Relaxed structures from a DFT study of the aqueous cleavage of the Ga-N bond of GaCl2(H2O)-NH2 (a cluster model of GaN) by OH⁻; 3 further explicit waters, hydrolysis

They can include metastable forms and fragments. Learned potentials proposed many of the starting structures.

The reactants' complex (2 Cl, 1 Ga, 11 H, 1 N and 5 O atoms, charge -1, singlet), relaxed in B3LYP-D4 in a continuum of water:
20
pbc="F F F"
O -0.228 2.062 -0.8
Ga -0.787 0.894 0.567
Cl -3.131 1.437 0.09
Cl -0.823 1.701 2.694
N 1.233 0.32 0.771
O -0.188 -2.407 2.405
O 0.297 -1.819 -1.816
O 1.078 0.731 -2.725
O -1.177 -0.945 0.351
H -1.003 2.511 -1.171
H 1.353 -0.376 1.512
H 1.841 1.112 0.993
H 1.581 -0.099 -0.096
H -0.326 -1.862 3.193
H 0.615 -0.961 -2.173
H -0.256 -1.557 -1.042
H 2.02 0.924 -2.603
H 0.611 1.266 -2.023
H -0.581 -1.874 1.664
H -2.128 -1.059 0.208

The products' complex (2 Cl, 1 Ga, 11 H, 1 N and 5 O atoms, charge -1, singlet), relaxed in B3LYP-D4 in a continuum of water:
20
pbc="F F F"
O -2.235 1.261 -0.188
Ga -1.602 -0.32 0.541
Cl -2.188 -0.474 2.699
Cl -2.473 -2.086 -0.528
N 1.452 -2.372 1.672
O 0.231 -0.28 0.364
O 1.129 2.311 0.485
O -0.482 2.4 -1.95
O 0.895 -0.063 -2.24
H -1.186 2.03 -1.361
H -3.185 1.233 -0.372
H 2.473 -2.365 1.615
H 1.145 -3.274 1.299
H 0.684 -1.04 0.842
H 0.872 1.359 0.553
H 0.668 2.585 -0.333
H 0.032 1.604 -2.205
H 1.215 -2.374 2.667
H 0.7 -0.202 -1.273
H 1.854 0.067 -2.286
